Relaxed surfaces of Ni3Cu2Al5 (P4/mmm)

Miller indices refer to the conventional cell with roughly a = 2.9 Å, c = 14.5 Å. A slab's termination, or an adsorbate's site, needn't be the most stable one. Unless it was free, the lattice is the bulk crystal's, which may come from another functional.

A (105) slab with H added as an adsorbate (Al75Cu30HNi45), relaxed in r2SCAN with the first 90 atoms held:
151
Lattice="8.6915 0 0 0 20.4961 0 0 0 22.4827" pbc="T T F"
Al 1.449 6.034 5.75
Al 4.346 6.034 5.75
Al 7.243 6.034 5.75
Al 1.449 14.276 5.714
Al 4.346 14.276 5.714
Al 7.243 14.276 5.714
Al 1.449 10.303 5.841
Al 4.346 10.303 5.841
Al 7.243 10.303 5.841
Al 1.449 2.026 5.891
Al 4.346 2.026 5.891
Al 7.243 2.026 5.891
Cu 0 8.163 5.894
Cu 2.897 8.163 5.894
Cu 5.794 8.163 5.894
Cu 0 16.408 5.866
Cu 2.897 16.408 5.866
Cu 5.794 16.408 5.866
Al 1.449 18.557 5.887
Al 4.346 18.557 5.887
Al 7.243 18.557 5.887
Ni 0 4.057 6.011
Ni 2.897 4.057 6.011
Ni 5.794 4.057 6.011
Ni 0 12.302 5.977
Ni 2.897 12.302 5.977
Ni 5.794 12.302 5.977
Ni 0 0.032 6.088
Ni 2.897 0.032 6.088
Ni 5.794 0.032 6.088
Al 1.449 4.037 7.902
Al 4.346 4.037 7.902
Al 7.243 4.037 7.902
Cu 0 6.138 7.948
Cu 2.897 6.138 7.948
Cu 5.794 6.138 7.948
Ni 0 10.237 7.931
Ni 2.897 10.237 7.931
Ni 5.794 10.237 7.931
Al 1.449 12.254 7.877
Al 4.346 12.254 7.877
Al 7.243 12.254 7.877
Cu 0 14.368 7.898
Cu 2.897 14.368 7.898
Cu 5.794 14.368 7.898
Al 1.449 16.472 7.931
Al 4.346 16.472 7.931
Al 7.243 16.472 7.931
Al 1.449 0 7.995
Al 4.346 0 7.995
Al 7.243 0 7.995
Ni 0 2.045 8.002
Ni 2.897 2.045 8.002
Ni 5.794 2.045 8.002
Al 1.449 8.239 7.954
Al 4.346 8.239 7.954
Al 7.243 8.239 7.954
Ni 0 18.457 7.983
Ni 2.897 18.457 7.983
Ni 5.794 18.457 7.983
Al 1.449 10.218 9.937
Al 4.346 10.218 9.937
Al 7.243 10.218 9.937
Al 1.449 1.994 9.988
Al 4.346 1.994 9.988
Al 7.243 1.994 9.988
Cu 0 4.097 9.998
Cu 2.897 4.097 9.998
Cu 5.794 4.097 9.998
Al 1.449 6.203 10.046
Al 4.346 6.203 10.046
Al 7.243 6.203 10.046
Ni 0 8.21 9.991
Ni 2.897 8.21 9.991
Ni 5.794 8.21 9.991
Cu 0 12.324 9.985
Cu 2.897 12.324 9.985
Cu 5.794 12.324 9.985
Al 1.449 14.427 9.994
Al 4.346 14.427 9.994
Al 7.243 14.427 9.994
Ni 0 16.432 9.952
Ni 2.897 16.432 9.952
Ni 5.794 16.432 9.952
Al 1.449 18.458 9.991
Al 4.346 18.458 9.991
Al 7.243 18.458 9.991
Ni 0 20.485 10.031
Ni 2.897 20.485 10.031
Ni 5.794 20.485 10.031
Ni 0 6.184 12.05
Al 1.445 8.191 12.025
Al 4.346 8.188 12.026
Al 7.247 8.191 12.025
Cu 2.893 10.283 12.03
Cu 5.798 10.283 12.03
Ni 0 14.391 11.98
Ni 2.901 14.373 11.989
Ni 5.791 14.373 11.989
Al 1.455 16.427 11.975
Al 4.346 16.421 11.989
Al 7.236 16.427 11.975
Ni 0 18.464 12
Ni 2.901 18.462 12.002
Ni 5.791 18.462 12.002
Cu 0 2.054 12.084
Cu 2.897 2.054 12.083
Cu 5.794 2.054 12.083
Al 1.449 4.163 12.102
Al 4.346 4.163 12.103
Al 7.243 4.163 12.102
Ni 2.896 6.185 12.053
Ni 5.795 6.185 12.053
Cu 0 10.301 12.055
Al 1.443 12.386 12.083
Al 4.346 12.374 12.062
Al 7.248 12.386 12.083
Al 1.45 20.451 12.054
Al 4.346 20.452 12.053
Al 7.242 20.451 12.054
Ni 0 16.407 13.859
Ni 2.889 16.385 13.896
Ni 5.802 16.385 13.896
Ni 0 4.114 14.001
Ni 2.896 4.116 14.002
Ni 5.795 4.116 14.002
Ni 0 12.374 14.037
Ni 2.918 12.353 13.954
Ni 5.773 12.353 13.954
Cu 0 0.015 14.112
Cu 2.899 0.012 14.115
Cu 5.792 0.012 14.115
Al 1.447 6.112 14.142
Al 4.346 6.111 14.144
Al 7.244 6.112 14.142
Cu 2.896 8.247 14.081
Cu 5.796 8.247 14.081
Cu 0 8.256 14.08
Al 1.443 14.401 14.084
Al 4.346 14.392 14.109
Al 7.248 14.401 14.084
Al 1.45 18.365 14.099
Al 4.346 18.357 14.101
Al 7.241 18.365 14.099
Al 1.459 10.37 14.22
Al 4.346 10.367 14.221
Al 7.232 10.37 14.22
Al 1.45 2.14 14.265
Al 4.346 2.14 14.266
Al 7.241 2.14 14.265
H 0 13.415 15.182

A (105) slab with CH3 added as an adsorbate (Al75CCu30H3Ni45), relaxed in r2SCAN with the first 90 atoms held:
154
Lattice="8.6915 0 0 0 20.4961 0 0 0 22.4827" pbc="T T F"
Al 1.449 6.034 5.75
Al 4.346 6.034 5.75
Al 7.243 6.034 5.75
Al 1.449 14.276 5.714
Al 4.346 14.276 5.714
Al 7.243 14.276 5.714
Al 1.449 10.303 5.841
Al 4.346 10.303 5.841
Al 7.243 10.303 5.841
Al 1.449 2.026 5.891
Al 4.346 2.026 5.891
Al 7.243 2.026 5.891
Cu 0 8.163 5.894
Cu 2.897 8.163 5.894
Cu 5.794 8.163 5.894
Cu 0 16.408 5.866
Cu 2.897 16.408 5.866
Cu 5.794 16.408 5.866
Al 1.449 18.557 5.887
Al 4.346 18.557 5.887
Al 7.243 18.557 5.887
Ni 0 4.057 6.011
Ni 2.897 4.057 6.011
Ni 5.794 4.057 6.011
Ni 0 12.302 5.977
Ni 2.897 12.302 5.977
Ni 5.794 12.302 5.977
Ni 0 0.032 6.088
Ni 2.897 0.032 6.088
Ni 5.794 0.032 6.088
Al 1.449 4.037 7.902
Al 4.346 4.037 7.902
Al 7.243 4.037 7.902
Cu 0 6.138 7.948
Cu 2.897 6.138 7.948
Cu 5.794 6.138 7.948
Ni 0 10.237 7.931
Ni 2.897 10.237 7.931
Ni 5.794 10.237 7.931
Al 1.449 12.254 7.877
Al 4.346 12.254 7.877
Al 7.243 12.254 7.877
Cu 0 14.368 7.898
Cu 2.897 14.368 7.898
Cu 5.794 14.368 7.898
Al 1.449 16.472 7.931
Al 4.346 16.472 7.931
Al 7.243 16.472 7.931
Al 1.449 0 7.995
Al 4.346 0 7.995
Al 7.243 0 7.995
Ni 0 2.045 8.002
Ni 2.897 2.045 8.002
Ni 5.794 2.045 8.002
Al 1.449 8.239 7.954
Al 4.346 8.239 7.954
Al 7.243 8.239 7.954
Ni 0 18.457 7.983
Ni 2.897 18.457 7.983
Ni 5.794 18.457 7.983
Al 1.449 10.218 9.937
Al 4.346 10.218 9.937
Al 7.243 10.218 9.937
Al 1.449 1.994 9.988
Al 4.346 1.994 9.988
Al 7.243 1.994 9.988
Cu 0 4.097 9.998
Cu 2.897 4.097 9.998
Cu 5.794 4.097 9.998
Al 1.449 6.203 10.046
Al 4.346 6.203 10.046
Al 7.243 6.203 10.046
Ni 0 8.21 9.991
Ni 2.897 8.21 9.991
Ni 5.794 8.21 9.991
Cu 0 12.324 9.985
Cu 2.897 12.324 9.985
Cu 5.794 12.324 9.985
Al 1.449 14.427 9.994
Al 4.346 14.427 9.994
Al 7.243 14.427 9.994
Ni 0 16.432 9.952
Ni 2.897 16.432 9.952
Ni 5.794 16.432 9.952
Al 1.449 18.458 9.991
Al 4.346 18.458 9.991
Al 7.243 18.458 9.991
Ni 0 20.485 10.031
Ni 2.897 20.485 10.031
Ni 5.794 20.485 10.031
Cu 5.794 2.06 12.045
Ni 2.901 6.182 12.042
Ni 8.688 6.182 12.042
Al 1.449 8.183 12.028
Al 4.346 8.186 12.025
Al 7.242 8.186 12.025
Cu -0.001 10.279 12.03
Cu 2.898 10.279 12.03
Cu 5.794 10.28 12.031
Ni 0.001 14.37 11.983
Ni 2.896 14.37 11.983
Ni 5.794 14.37 11.981
Al 1.449 16.418 11.983
Al 4.349 16.412 11.984
Al 7.24 16.412 11.984
Ni 2.918 18.441 11.98
Ni 8.671 18.441 11.98
Ni 5.794 18.461 12.013
Al 4.353 20.454 12.025
Al 7.235 20.455 12.025
Al 1.449 4.172 12.093
Al 4.343 4.154 12.081
Al 7.246 4.154 12.081
Ni 5.794 6.182 12.057
Al 1.449 12.373 12.075
Al 4.346 12.373 12.075
Al 7.243 12.373 12.075
Al 1.449 20.412 12.066
Cu 0.067 2.032 12.208
Cu 2.83 2.032 12.208
Ni 0.004 16.38 13.886
Ni 2.893 16.38 13.886
Ni 5.794 16.375 13.893
Ni 2.906 4.129 13.969
Ni 5.794 4.148 13.981
Ni 8.682 4.129 13.969
Ni 2.899 12.357 13.965
Ni 5.794 12.357 13.966
Ni 8.69 12.357 13.965
Al 1.449 6.107 14.144
Al 4.338 6.122 14.136
Al 7.25 6.122 14.136
Cu 0.003 8.254 14.081
Cu 2.894 8.254 14.081
Cu 5.794 8.256 14.077
Al 1.449 14.384 14.094
Al 4.345 14.386 14.097
Al 7.244 14.386 14.097
Al 4.344 18.339 14.105
Al 7.244 18.339 14.105
Al 1.449 18.365 14.081
Cu 2.973 20.479 14.056
Cu 5.794 20.493 14.099
Cu 8.616 20.479 14.056
Al 4.393 2.162 14.225
Al 7.195 2.162 14.225
Al 1.449 10.381 14.215
Al 4.346 10.378 14.218
Al 7.243 10.378 14.218
Al 1.448 2.229 14.598
C 1.449 1.607 16.503
H 0.569 1.013 16.76
H 2.333 1.022 16.762
H 1.444 2.514 17.116
